Relaxed point defects in Cu4ZnGe2S7 (Cc)

Each is one defect in a periodic cell, named by the atoms that it adds and removes. Nearby atoms may have rearranged, and its site needn't be the most stable one. Unless it was free, the lattice is the bulk crystal's, which may come from another functional.

One S vacancy (Cu24Ge12S41Zn6, charge -2), loosely relaxed in r2SCAN:
83
Lattice="-0.4346 0 9.6619 8.3063 -9.6439 -0.0083 8.3063 9.6439 -0.0083" pbc="T T T"
S 11.152 -5.353 0.099
S 2.792 -2.122 0.079
S 11.188 1.075 0.127
Cu 11.809 5.431 0.627
Cu 11.793 -1.049 0.655
S 6.478 -1.058 0.84
S 14.736 2.132 0.79
S 6.433 5.339 0.813
Cu 3.34 2.355 1.088
Zn 7.106 1.196 1.328
Zn 7.025 -5.317 1.358
S 1.626 1.02 1.443
Zn 7.009 7.534 1.355
S 9.98 -2.168 1.482
S 10.015 4.288 1.491
Ge 10.51 -4.277 1.936
Ge 2.2 -1.064 1.948
Ge 10.496 2.167 1.931
S 5.143 -4.231 2.226
S 13.439 -1.038 2.231
S 5.177 2.162 2.294
Ge 5.752 -2.108 2.695
Ge 14.046 1.087 2.656
Ge 5.752 4.296 2.684
S 8.765 -5.345 2.902
S 8.783 1.107 2.944
S 8.754 7.515 2.888
Cu 9.31 -7.549 3.37
Cu 9.278 -1.102 3.378
Cu 9.297 5.339 3.389
S 12.211 -4.291 3.584
S 3.919 -1.037 3.584
S 12.209 2.147 3.565
S 7.398 -8.518 4.161
Cu 4.469 -5.338 4.15
S 7.411 -2.107 4.216
Cu 12.774 -2.138 4.17
S 7.413 4.361 4.199
Cu 4.451 1.112 4.276
Cu 8.085 -4.218 4.805
Cu 8.028 2.241 4.845
Cu 8.029 8.651 4.764
S 10.93 -1.074 4.943
S 10.95 5.374 4.943
S 2.555 2.094 5.008
Cu 11.597 -5.463 5.485
Cu 3.202 -2.123 5.503
Cu 11.554 1.043 5.481
S 6.208 -5.33 5.617
S 6.212 7.498 5.636
S 6.207 1.147 5.72
Zn 6.821 -7.537 6.198
Zn 6.803 -0.993 6.187
S 9.783 -4.275 6.307
S 1.396 -1.001 6.261
S 9.765 2.185 6.312
Zn 6.735 5.254 6.262
Ge 10.271 -2.169 6.762
Ge 10.268 4.294 6.755
S 4.917 -2.156 7.041
S 13.213 1.035 7.038
Ge 2.215 1.032 7.092
S 4.916 4.179 7.092
Ge 5.54 -4.274 7.478
Ge 13.821 -1.082 7.471
S 8.478 -7.505 7.721
S 8.562 -1.066 7.74
S 8.549 5.354 7.744
Ge 5.25 1.904 7.806
Cu 9.051 7.562 8.112
Cu 9.054 -5.357 8.189
Cu 9.112 1.111 8.217
S 11.997 -2.148 8.392
S 12.017 4.297 8.379
S 7.193 -4.307 9.008
S 7.298 2.145 9.048
Cu 12.57 2.145 8.973
Cu 4.277 5.318 8.96
S 7.168 8.521 9.001
Cu 4.379 -1.533 9.132
Cu 7.814 -8.64 9.567
Cu 7.866 -2.207 9.615
Cu 7.876 4.244 9.649

One S vacancy (Cu24Ge12S41Zn6, charge -1, atomic moments summing to 0.8 μB), loosely relaxed in r2SCAN:
83
Lattice="-0.4346 0 9.6619 8.3063 -9.6439 -0.0083 8.3063 9.6439 -0.0083" pbc="T T T"
S 11.153 -5.35 0.11
S 2.789 -2.136 0.089
S 11.16 1.074 0.116
Cu 11.799 5.414 0.64
Cu 11.793 -1.041 0.655
S 6.473 -1.069 0.839
S 14.736 2.131 0.792
S 6.436 5.344 0.813
Cu 3.334 2.365 1.107
Zn 7.08 1.18 1.327
Zn 7.019 -5.312 1.36
S 1.638 1.012 1.44
Zn 7.015 7.538 1.367
S 9.981 -2.158 1.487
S 9.994 4.271 1.485
Ge 10.507 -4.262 1.939
Ge 10.495 2.155 1.936
Ge 2.206 -1.074 1.954
S 5.137 -4.235 2.233
S 13.44 -1.036 2.235
S 5.175 2.169 2.298
Ge 5.755 -2.117 2.696
Ge 14.046 1.084 2.657
Ge 5.755 4.302 2.684
S 8.764 -5.337 2.905
S 8.769 1.098 2.933
S 8.761 7.522 2.915
Cu 9.284 -7.541 3.33
Cu 9.282 -1.102 3.39
Cu 9.297 5.337 3.378
S 12.217 -4.284 3.577
S 3.92 -1.044 3.582
S 12.215 2.147 3.568
S 7.399 -8.523 4.174
Cu 4.477 -5.338 4.163
S 7.41 -2.107 4.216
Cu 12.783 -2.135 4.177
S 7.411 4.362 4.2
Cu 4.465 1.107 4.277
Cu 8.084 -4.216 4.808
Cu 8.035 2.244 4.828
Cu 8.057 8.655 4.801
S 10.939 -1.067 4.949
S 2.568 2.124 4.945
S 10.946 5.365 4.939
Cu 11.601 -5.45 5.49
Cu 3.212 -2.145 5.505
Cu 11.561 1.05 5.492
S 6.221 -5.345 5.625
S 6.225 7.502 5.646
S 6.21 1.135 5.713
Zn 6.847 -7.542 6.219
Zn 6.8 -1.019 6.193
S 9.781 -4.266 6.309
S 1.447 -0.99 6.296
S 9.754 2.182 6.315
Zn 6.746 5.26 6.255
Ge 10.276 -2.16 6.763
Ge 10.272 4.289 6.759
S 4.915 -2.167 7.046
S 13.231 1.039 7.045
Ge 2.211 1.086 6.959
S 4.907 4.194 7.095
Ge 5.54 -4.287 7.48
Ge 13.825 -1.08 7.481
S 8.546 -7.509 7.735
S 8.558 -1.07 7.739
Ge 5.219 1.936 7.706
S 8.548 5.351 7.746
Cu 9.052 7.556 8.116
Cu 9.065 -5.346 8.195
Cu 9.058 1.123 8.225
S 12.001 -2.145 8.396
S 12.012 4.293 8.384
S 7.194 -4.313 9.009
S 7.208 2.138 9.017
Cu 12.562 2.135 8.98
Cu 4.271 5.324 8.976
S 7.173 8.525 9.01
Cu 4.375 -1.557 9.139
Cu 7.82 -8.633 9.572
Cu 7.87 -2.211 9.619
Cu 7.859 4.22 9.64

One Zn vacancy (Cu24Ge12S42Zn5, charge -2), relaxed in r2SCAN:
83
Lattice="-0.4346 0 9.6619 8.3063 -9.6439 -0.0083 8.3063 9.6439 -0.0083" pbc="T T T"
Cu 8.22 -2.181 0.022
S 11.15 -5.368 0.125
S 2.855 -2.153 0.129
S 11.142 1.084 0.126
Cu 11.767 -1.034 0.669
Cu 3.54 2.182 0.716
Cu 11.789 5.369 0.679
S 6.45 -7.524 0.826
S 6.443 5.322 0.833
S 6.454 -0.992 0.861
Zn 7.002 -5.31 1.384
Zn 7.013 7.503 1.398
S 9.965 -2.171 1.507
S 1.693 1.03 1.491
S 9.974 4.236 1.474
Ge 10.507 -4.273 1.946
Ge 2.216 -1.075 1.957
Ge 10.413 2.106 1.974
S 13.437 -1.037 2.246
S 5.231 2.128 2.2
S 5.13 -4.261 2.268
Ge 5.773 -2.109 2.596
Ge 14.044 1.083 2.684
Ge 5.715 4.192 2.66
S 8.765 -5.353 2.915
S 8.716 1.09 2.868
S 8.774 7.507 2.925
Cu 9.298 -7.55 3.382
Cu 9.257 -1.042 3.386
Cu 9.274 5.295 3.371
S 12.219 -4.271 3.567
S 3.921 -1.075 3.577
S 12.236 2.146 3.577
Cu 4.499 1.124 4.109
S 7.413 -8.533 4.203
Cu 4.472 -5.347 4.202
S 7.391 -2.114 4.191
Cu 12.769 -2.12 4.193
S 7.38 4.334 4.194
Cu 8.07 -4.21 4.801
Cu 8.094 2.202 4.75
Cu 8.082 8.644 4.81
S 2.644 2.139 4.949
S 10.922 -1.058 4.959
S 10.925 5.358 4.951
Cu 11.572 -5.384 5.485
Cu 3.269 -2.17 5.503
Cu 11.575 1.056 5.5
S 14.526 -2.116 5.65
S 6.221 1.095 5.624
S 6.222 -5.337 5.663
Zn 6.812 -7.532 6.22
Zn 6.815 -1.087 6.199
Zn 6.786 5.308 6.205
S 9.759 -4.254 6.326
S 1.46 -1.031 6.342
S 9.751 2.168 6.322
Ge 10.259 -2.137 6.778
Ge 2.021 1.074 6.793
Ge 10.267 4.271 6.769
S 4.92 -2.162 7.084
S 13.23 1.044 7.084
S 4.91 4.251 7.076
Ge 5.522 -4.275 7.518
Ge 13.825 -1.079 7.515
Ge 5.608 2.141 7.522
S 8.56 -7.517 7.752
S 8.543 -1.069 7.773
S 8.536 5.334 7.758
Cu 9.062 -5.315 8.23
Cu 9.003 1.171 8.249
Cu 9.07 7.53 8.229
S 11.996 -2.15 8.413
S 3.709 1.077 8.399
S 12.003 4.285 8.403
S 7.184 -4.316 9.033
Cu 12.559 2.135 9.031
Cu 4.264 5.338 9.027
S 7.183 8.523 9.042
Cu 4.299 -1.09 9.071
S 7.092 2.02 9.102
Cu 7.867 -8.657 9.64
Cu 7.832 4.113 9.608

One Ge vacancy (Cu24Ge11S42Zn6, charge -4), relaxed in r2SCAN:
83
Lattice="-0.4346 0 9.6619 8.3063 -9.6439 -0.0083 8.3063 9.6439 -0.0083" pbc="T T T"
S 11.181 -5.353 0.101
S 2.839 -2.173 0.123
S 11.187 1.082 0.112
Cu 3.51 2.138 0.593
Cu 11.776 -1.033 0.686
Cu 11.799 5.365 0.666
S 6.452 -7.532 0.823
S 6.408 -1.057 0.831
S 6.43 5.315 0.807
Zn 7.107 1.227 1.315
Zn 7.027 -5.322 1.379
Zn 7.014 7.477 1.369
S 9.963 -2.175 1.487
S 1.686 1.027 1.508
S 9.982 4.261 1.488
Ge 10.525 -4.29 1.92
Ge 2.211 -1.082 1.945
Ge 10.467 2.141 1.925
S 13.447 -1.05 2.247
S 5.116 2.175 2.242
S 5.141 -4.262 2.255
Ge 5.754 -2.12 2.671
Ge 14.044 1.075 2.687
Ge 5.745 4.264 2.677
S 8.777 -5.372 2.9
S 8.76 7.507 2.914
S 8.783 1.091 2.97
Cu 9.337 -7.571 3.428
Cu 9.269 -1.115 3.397
Cu 9.274 5.305 3.393
S 12.202 -4.295 3.58
S 3.916 -1.049 3.582
S 12.217 2.138 3.585
S 7.419 -8.521 4.189
Cu 4.472 -5.353 4.194
S 7.399 -2.153 4.196
Cu 12.774 -2.144 4.198
Cu 4.545 1.072 4.217
S 7.394 4.339 4.205
Cu 8.074 -4.238 4.79
Cu 8.083 8.659 4.801
Cu 7.993 2.18 4.852
S 10.924 -1.083 4.976
S 2.632 2.131 5.002
S 10.937 5.366 4.957
Cu 11.641 -5.354 5.542
Cu 3.279 -2.156 5.522
Cu 11.537 1.053 5.517
S 6.241 7.535 5.645
S 6.223 -5.358 5.656
S 6.203 1.145 5.683
Zn 6.789 -0.909 6.133
Zn 6.838 -7.553 6.228
S 9.749 -4.273 6.309
S 1.452 -1.024 6.323
S 9.739 2.174 6.346
Zn 6.638 5.233 6.275
Ge 10.236 -2.167 6.8
Ge 10.237 4.279 6.773
Ge 2.109 1.053 6.9
S 4.949 -2.151 7.082
S 13.232 1.041 7.062
S 4.905 4.207 7.112
Ge 5.525 -4.253 7.5
Ge 13.82 -1.093 7.489
S 8.548 -1.041 7.748
S 8.549 -7.525 7.751
S 8.528 5.331 7.762
Cu 9.073 -5.324 8.23
Cu 9.071 7.518 8.195
S 3.748 1.097 8.349
Cu 8.998 1.172 8.304
S 11.984 -2.112 8.417
S 12.017 4.292 8.393
Cu 4.281 5.347 8.921
S 7.19 -4.31 9.029
Cu 4.214 -1.015 9.006
S 7.087 2.061 8.997
Cu 12.585 2.149 8.999
S 7.18 8.522 9.026
Cu 7.883 -8.664 9.637
Cu 7.819 -2.168 9.626
Cu 7.826 4.071 9.623

One Ge vacancy (Cu24Ge11S42Zn6, charge -3, atomic moments summing to 0.8 μB), relaxed in r2SCAN:
83
Lattice="-0.4346 0 9.6619 8.3063 -9.6439 -0.0083 8.3063 9.6439 -0.0083" pbc="T T T"
S 11.17 -5.363 0.113
S 2.84 -2.169 0.134
S 11.184 1.079 0.116
Cu 3.511 2.132 0.596
Cu 11.78 -1.038 0.671
Cu 11.798 5.369 0.67
S 6.448 -7.53 0.823
S 6.41 -1.059 0.834
S 6.435 5.297 0.809
Zn 7.104 1.216 1.291
Zn 7.017 -5.319 1.377
Zn 7.018 7.476 1.367
S 9.969 -2.178 1.489
S 1.681 1.033 1.508
S 9.983 4.251 1.483
Ge 10.519 -4.291 1.927
Ge 2.203 -1.073 1.948
Ge 10.482 2.137 1.932
S 13.447 -1.056 2.241
S 5.121 2.16 2.241
S 5.14 -4.25 2.259
Ge 5.754 -2.111 2.681
Ge 14.048 1.068 2.68
Ge 5.742 4.249 2.68
S 8.77 -5.365 2.903
S 8.783 1.077 2.945
S 8.761 7.505 2.916
Cu 9.322 -7.564 3.417
Cu 9.268 -1.125 3.398
Cu 9.281 5.305 3.387
S 12.208 -4.298 3.574
S 3.909 -1.048 3.594
S 12.223 2.136 3.582
S 7.41 -8.527 4.193
Cu 4.474 -5.352 4.192
S 7.391 -2.131 4.22
Cu 12.779 -2.144 4.193
Cu 4.52 1.092 4.249
S 7.398 4.341 4.199
Cu 8.078 -4.226 4.791
Cu 8.024 2.177 4.824
Cu 8.078 8.654 4.805
S 10.928 -1.082 4.969
S 2.611 2.14 4.995
S 10.938 5.365 4.955
Cu 3.272 -2.162 5.529
Cu 11.547 1.048 5.513
Cu 11.626 -5.381 5.568
S 6.225 1.159 5.647
S 6.24 7.524 5.646
S 6.224 -5.353 5.654
Zn 6.832 -7.547 6.229
Zn 6.777 -0.915 6.172
S 9.749 -4.269 6.316
S 1.451 -1.021 6.324
S 9.75 2.174 6.345
Zn 6.664 5.238 6.26
Ge 10.247 -2.156 6.793
Ge 10.252 4.28 6.772
Ge 2.092 1.054 6.908
S 4.937 -2.146 7.093
S 13.23 1.036 7.067
S 4.903 4.227 7.102
Ge 5.529 -4.25 7.497
Ge 13.832 -1.092 7.489
S 8.546 -7.52 7.755
S 8.55 -1.042 7.756
S 8.537 5.336 7.753
Cu 9.066 -5.322 8.232
Cu 9.079 7.522 8.199
S 3.745 1.102 8.342
Cu 8.992 1.178 8.31
S 11.995 -2.132 8.41
S 12.019 4.296 8.393
Cu 4.28 5.341 8.938
S 7.186 -4.307 9.03
Cu 4.211 -1.008 9.017
S 7.069 2.068 8.962
Cu 12.582 2.15 9
S 7.184 8.521 9.028
Cu 7.877 -8.663 9.638
Cu 7.819 -2.174 9.633
Cu 7.84 4.066 9.602

One interstitial S atom (Cu24Ge12S43Zn6, charge -2), loosely relaxed in r2SCAN:
85
Lattice="-0.4346 0 9.6619 8.3063 -9.6439 -0.0083 8.3063 9.6439 -0.0083" pbc="T T T"
Cu 8.235 -8.596 0.034
Cu 8.344 -2.256 0.031
S 11.176 -5.342 0.11
S 2.851 -2.112 0.147
Cu 8.483 4.895 0.117
S 10.986 1.183 0.171
Cu 3.422 2.154 0.601
Cu 3.707 -4.153 0.664
Cu 11.702 -0.927 0.703
S 6.408 5.68 0.793
S 6.435 -1.202 0.911
S 14.696 2.146 0.876
S 7.724 2.898 0.931
Zn 7.112 -5.34 1.39
S 1.64 1.049 1.519
Zn 6.979 7.785 1.469
S 10.013 -2.214 1.559
S 10.223 4.57 1.617
Zn 6.881 0.905 1.725
Ge 9.826 2.343 1.733
Ge 10.642 -4.305 2.008
Ge 2.18 -1.054 1.975
S 5.243 -4.312 2.316
S 13.372 -0.925 2.283
S 4.931 2.101 2.262
Ge 6.138 4.056 2.392
Ge 5.795 -2.217 2.789
Ge 13.917 1.193 2.784
S 8.839 -5.338 2.933
S 8.734 7.604 2.976
S 8.79 0.871 3.164
Cu 9.243 -7.543 3.41
S 12.402 -4.377 3.492
Cu 9.329 -1.304 3.524
Cu 9.305 5.433 3.478
S 3.876 -1.164 3.599
S 12.127 2.192 3.589
Cu 12.821 -2.235 4.138
Cu 4.273 0.986 4.119
S 7.351 -8.482 4.248
Cu 4.495 -5.383 4.225
S 7.478 4.343 4.207
S 7.383 -2.102 4.364
Cu 8.15 -4.207 4.82
Cu 8.071 2.245 4.817
Cu 8.016 8.705 4.858
S 11.042 -1.116 4.995
S 2.564 2.15 4.993
S 11 5.397 5.006
S 6.109 1.127 5.379
Cu 3.426 4.23 5.435
Cu 11.586 1.053 5.497
Cu 3.27 -2.139 5.603
S 6.256 -5.304 5.676
S 14.517 -2.116 5.682
Zn 6.797 5.312 6.194
Zn 6.74 -7.511 6.258
S 9.883 -4.359 6.285
S 1.416 -1.028 6.347
S 9.773 2.198 6.323
Zn 6.813 -0.862 6.408
Ge 10.402 -2.263 6.758
Ge 1.89 1.081 6.806
Ge 10.317 4.294 6.788
S 4.947 -2.125 7.131
S 13.173 1.071 7.149
S 4.99 4.198 7.131
Ge 5.479 2.005 7.336
Ge 5.558 -4.247 7.521
Ge 13.825 -1.04 7.536
S 8.702 -1.252 7.737
S 8.581 5.402 7.701
S 8.488 -7.482 7.791
Cu 9.111 1.043 8.113
Cu 9.105 -5.298 8.206
S 3.602 1.062 8.344
Cu 9.065 7.568 8.259
S 12.047 4.313 8.424
S 12.018 -2.107 8.468
S 6.896 0.885 8.514
S 7.225 -4.332 9.031
Cu 4.276 5.363 9.012
S 7.197 8.599 9.039
Cu 4.258 -1.066 9.063
Cu 12.472 2.152 9.109

One interstitial S atom (Cu24Ge12S43Zn6, charge -1, atomic moments summing to 0.8 μB), relaxed in r2SCAN:
85
Lattice="-0.4346 0 9.6619 8.3063 -9.6439 -0.0083 8.3063 9.6439 -0.0083" pbc="T T T"
Cu 8.241 -8.602 0.027
Cu 8.339 -2.262 0.011
S 11.181 -5.358 0.104
S 2.841 -2.1 0.147
S 11.001 1.178 0.151
Cu 8.508 4.964 0.179
Cu 3.435 2.151 0.63
Cu 3.714 -4.129 0.658
Cu 11.709 -0.929 0.688
S 6.371 5.681 0.8
S 6.422 -1.238 0.895
S 14.694 2.141 0.862
S 7.843 3.037 0.983
Zn 7.111 -5.348 1.387
S 10.017 -2.221 1.529
S 1.643 1.052 1.521
Zn 6.98 7.792 1.474
Zn 6.91 0.914 1.604
S 10.247 4.595 1.641
Ge 9.934 2.323 1.781
Ge 10.626 -4.314 1.985
Ge 2.183 -1.043 1.984
S 4.999 2.096 2.249
S 5.23 -4.333 2.318
S 13.361 -0.933 2.283
Ge 6.065 4.119 2.456
Ge 5.765 -2.229 2.768
Ge 13.912 1.186 2.764
S 8.841 -5.356 2.926
S 8.734 7.606 2.977
S 8.756 0.873 3.115
Cu 9.25 -7.554 3.418
S 12.387 -4.378 3.503
Cu 9.337 -1.276 3.476
Cu 9.31 5.434 3.506
S 3.89 -1.142 3.608
S 12.097 2.182 3.574
Cu 12.809 -2.225 4.147
Cu 4.351 1.015 4.143
S 7.341 -8.481 4.234
Cu 4.475 -5.399 4.23
S 7.476 4.341 4.227
S 7.412 -2.155 4.288
Cu 8.145 -4.254 4.822
Cu 8.062 2.223 4.802
Cu 8.009 8.711 4.859
S 11.015 -1.116 4.984
S 2.59 2.144 4.985
S 10.995 5.393 5.021
Cu 3.401 4.235 5.45
Cu 11.566 1.045 5.49
S 6.154 1.076 5.488
Cu 3.267 -2.138 5.594
S 6.243 -5.322 5.667
S 14.512 -2.12 5.68
Zn 6.79 5.315 6.213
Zn 6.753 -7.522 6.255
S 9.864 -4.346 6.297
S 1.417 -1.028 6.343
Zn 6.827 -1.031 6.261
S 9.76 2.198 6.323
Ge 10.356 -2.241 6.755
Ge 1.904 1.079 6.798
Ge 10.316 4.287 6.804
S 4.947 -2.137 7.125
S 13.173 1.069 7.127
S 4.979 4.19 7.13
Ge 5.474 2.005 7.409
Ge 5.559 -4.262 7.514
Ge 13.81 -1.042 7.527
S 8.637 -1.21 7.721
S 8.583 5.412 7.714
S 8.502 -7.491 7.785
Cu 9.083 1.056 8.123
Cu 9.101 -5.312 8.209
Cu 9.057 7.582 8.259
S 11.991 -2.103 8.448
S 3.601 1.051 8.369
S 12.046 4.308 8.425
S 6.917 1.031 8.696
S 7.221 -4.342 9.026
Cu 4.262 5.374 8.992
S 7.179 8.594 9.038
Cu 4.256 -1.076 9.054
Cu 12.485 2.139 9.081

One interstitial S atom (Cu24Ge12S43Zn6, charge -3, atomic moments summing to 0.8 μB), loosely relaxed in r2SCAN:
85
Lattice="-0.4346 0 9.6619 8.3063 -9.6439 -0.0083 8.3063 9.6439 -0.0083" pbc="T T T"
Cu 8.231 -8.551 0.027
Cu 8.343 -2.26 0.025
S 11.199 -5.335 0.134
S 2.851 -2.105 0.157
S 10.996 1.166 0.166
Cu 8.505 4.911 0.152
Cu 3.418 2.135 0.591
Cu 3.707 -4.151 0.663
Cu 11.717 -0.941 0.709
S 6.467 5.756 0.696
S 6.453 -1.205 0.911
S 14.689 2.156 0.88
S 7.733 2.867 0.868
Zn 7.102 -5.336 1.395
Zn 6.995 7.803 1.424
S 1.619 1.058 1.515
S 10.004 -2.206 1.554
S 10.237 4.554 1.632
Ge 9.781 2.341 1.679
Zn 6.883 0.905 1.765
Ge 10.632 -4.292 2.031
Ge 2.175 -1.041 1.984
S 4.892 1.923 2.249
S 5.241 -4.31 2.318
S 13.393 -0.919 2.28
Ge 6.09 4.054 2.374
Ge 5.799 -2.213 2.786
Ge 13.92 1.196 2.79
S 8.819 -5.334 2.934
S 8.731 7.608 2.966
S 8.808 0.888 3.167
Cu 9.238 -7.536 3.409
S 12.315 -4.326 3.532
Cu 9.321 -1.296 3.522
Cu 9.314 5.449 3.479
S 3.854 -1.231 3.613
S 12.141 2.191 3.597
Cu 12.824 -2.197 4.147
Cu 4.23 0.914 4.132
Cu 4.507 -5.386 4.225
S 7.353 -8.482 4.253
S 7.516 4.364 4.254
S 7.377 -2.09 4.373
Cu 8.149 -4.192 4.824
Cu 8.056 2.25 4.817
Cu 8.012 8.7 4.851
S 11.03 -1.097 4.993
S 2.562 2.139 4.986
S 11.013 5.385 5.012
S 6.093 1.126 5.353
Cu 11.589 1.062 5.502
Cu 3.407 4.214 5.452
Cu 3.259 -2.156 5.64
S 6.264 -5.298 5.678
S 14.519 -2.124 5.687
Zn 6.83 5.297 6.21
Zn 6.743 -7.504 6.258
S 9.869 -4.357 6.298
S 1.409 -1.028 6.345
S 9.771 2.192 6.33
Zn 6.803 -0.837 6.433
Ge 10.416 -2.264 6.75
Ge 1.887 1.082 6.8
Ge 10.31 4.289 6.788
S 4.944 -2.131 7.147
S 13.178 1.079 7.146
S 4.989 4.193 7.124
Ge 5.473 2 7.312
Ge 5.562 -4.25 7.527
Ge 13.838 -1.033 7.531
S 8.711 -1.274 7.731
S 8.6 5.401 7.728
S 8.495 -7.458 7.781
Cu 9.12 1.007 8.106
Cu 9.128 -5.283 8.237
S 3.593 1.062 8.334
Cu 9.072 7.57 8.262
S 12.054 4.311 8.427
S 12.023 -2.096 8.458
S 6.887 0.844 8.468
S 7.228 -4.34 9.038
Cu 4.292 5.373 8.994
S 7.224 8.659 9.005
Cu 4.263 -1.064 9.083
Cu 12.472 2.151 9.107

One interstitial Zn atom (Cu24Ge12S42Zn7, charge +2), relaxed in r2SCAN:
85
Lattice="-0.4346 0 9.6619 8.3063 -9.6439 -0.0083 8.3063 9.6439 -0.0083" pbc="T T T"
S 2.851 -2.166 0.102
S 11.172 1.082 0.119
S 11.182 -5.329 0.159
Cu 11.747 5.362 0.646
Zn 9.118 -6.546 0.712
Cu 11.812 -1.02 0.662
Cu 3.521 2.151 0.673
S 6.431 -7.483 0.829
S 6.43 -1.1 0.825
S 6.435 5.322 0.831
Zn 6.8 -5.199 1.386
Zn 7.031 1.095 1.381
Zn 7.023 7.513 1.403
S 9.983 -2.105 1.486
S 1.714 0.95 1.507
S 9.96 4.247 1.499
Ge 10.495 2.147 1.94
Ge 10.578 -4.145 2.005
Ge 2.216 -1.202 1.975
S 13.448 -1.046 2.244
S 5.017 -4.206 2.311
S 5.141 2.162 2.264
Ge 5.735 -2.111 2.699
Ge 14.038 1.063 2.696
Ge 5.761 4.272 2.693
S 8.774 -5.334 2.83
S 8.767 1.085 2.923
S 8.76 7.477 2.949
Cu 9.293 -7.559 3.372
Cu 9.291 -1.089 3.405
Cu 9.273 5.283 3.406
S 12.248 -4.257 3.61
S 3.898 -1.066 3.606
S 12.219 2.142 3.577
S 7.414 -8.532 4.192
Cu 4.441 -5.371 4.228
S 7.418 -2.108 4.19
Cu 12.802 -2.101 4.203
Cu 4.47 1.086 4.199
S 7.398 4.31 4.216
Cu 8.078 2.208 4.813
Cu 8.083 8.653 4.812
Cu 8.037 -4.192 4.858
S 10.94 -1.07 4.958
S 2.624 2.153 4.951
S 10.917 5.358 4.969
Cu 11.563 -5.389 5.496
Cu 3.26 -2.182 5.52
Cu 11.563 1.048 5.496
S 6.215 -5.358 5.647
S 6.225 1.082 5.641
S 6.239 7.528 5.658
Zn 6.77 -7.556 6.2
Zn 6.819 -1.103 6.214
Zn 6.812 5.331 6.222
S 9.757 -4.259 6.319
S 1.456 -1.046 6.338
S 9.76 2.162 6.331
Ge 10.282 -2.136 6.776
Ge 2.014 1.044 6.766
Ge 10.26 4.271 6.778
S 4.919 -2.16 7.076
S 13.216 1.032 7.075
S 4.919 4.242 7.057
Ge 5.487 -4.281 7.48
Ge 13.826 -1.08 7.495
Ge 5.551 2.134 7.502
S 8.555 -7.52 7.728
S 8.554 -1.084 7.761
S 8.543 5.345 7.769
Cu 9.047 -5.275 8.236
Cu 9.078 1.108 8.232
Cu 9.063 7.541 8.218
S 12 -2.152 8.409
S 3.707 1.066 8.399
S 12 4.284 8.404
S 7.143 -4.301 9.044
Cu 4.259 -1.088 9.023
S 7.192 2.091 9.031
Cu 12.566 2.138 8.988
Cu 4.334 5.352 8.96
S 7.173 8.5 9.039
Cu 7.83 -8.698 9.612
Cu 7.859 -2.206 9.644
Cu 7.844 4.197 9.64

One interstitial Zn atom (Cu24Ge12S42Zn7, charge +1, atomic moments summing to 0.7 μB), relaxed in r2SCAN:
85
Lattice="-0.4346 0 9.6619 8.3063 -9.6439 -0.0083 8.3063 9.6439 -0.0083" pbc="T T T"
S 11.218 -5.291 0.144
S 2.84 -2.178 0.095
S 11.158 1.074 0.12
Zn 9.13 -6.529 0.693
Cu 11.806 -1.027 0.662
Cu 3.502 2.167 0.675
Cu 11.763 5.367 0.654
S 6.43 -1.108 0.838
S 14.702 2.143 0.828
S 6.451 5.32 0.819
Zn 6.841 -5.241 1.421
Zn 7.026 1.086 1.385
Zn 7.026 7.513 1.4
S 9.978 -2.108 1.485
S 1.654 1.007 1.473
S 9.971 4.245 1.5
Ge 10.495 2.145 1.945
Ge 10.568 -4.158 2.001
Ge 2.22 -1.159 1.981
S 13.438 -1.06 2.241
S 5.046 -4.211 2.305
S 5.137 2.163 2.254
Ge 5.754 -2.116 2.73
Ge 14.017 1.055 2.69
Ge 5.765 4.272 2.679
S 8.769 -5.307 2.889
S 8.764 1.086 2.925
S 8.739 7.455 2.938
Cu 9.284 -7.548 3.391
Cu 9.303 -1.085 3.401
Cu 9.274 5.278 3.406
S 12.256 -4.265 3.604
S 12.204 2.141 3.591
S 3.962 -1.094 3.659
S 7.397 -8.534 4.189
Cu 4.444 -5.363 4.222
S 7.446 -2.103 4.207
Cu 12.799 -2.109 4.202
Cu 4.488 1.074 4.187
S 7.396 4.302 4.212
Cu 8.077 2.206 4.814
Cu 8.082 8.649 4.788
Cu 8.044 -4.192 4.872
S 2.642 2.144 4.935
S 10.943 -1.071 4.963
S 10.915 5.356 4.972
Cu 11.57 -5.393 5.491
Cu 3.265 -2.187 5.541
Cu 11.556 1.043 5.505
S 6.211 -5.338 5.649
S 6.228 1.089 5.651
S 6.238 7.529 5.654
Zn 6.764 -7.539 6.184
Zn 6.81 -1.101 6.209
Zn 6.808 5.331 6.212
S 9.772 -4.256 6.324
S 1.449 -1.053 6.323
S 9.753 2.162 6.336
Ge 2.003 1.04 6.744
Ge 10.286 -2.139 6.782
Ge 10.263 4.268 6.783
S 4.921 -2.152 7.092
S 13.216 1.039 7.072
S 4.921 4.244 7.058
Ge 5.492 -4.273 7.494
Ge 13.837 -1.071 7.493
Ge 5.539 2.131 7.511
S 8.558 -7.514 7.674
S 8.551 -1.089 7.759
S 8.534 5.336 7.762
Cu 9.058 -5.277 8.222
Cu 9.068 1.104 8.233
Cu 9.065 7.528 8.205
S 12.01 -2.138 8.404
S 3.693 1.068 8.402
S 11.995 4.28 8.403
Cu 4.247 -1.084 9.043
S 7.186 2.086 9.037
Cu 12.554 2.136 8.992
Cu 4.344 5.374 8.957
S 7.179 8.501 9.031
S 7.146 -4.322 9.055
Cu 7.793 -8.675 9.569
Cu 7.849 -2.219 9.643
Cu 7.858 4.186 9.64
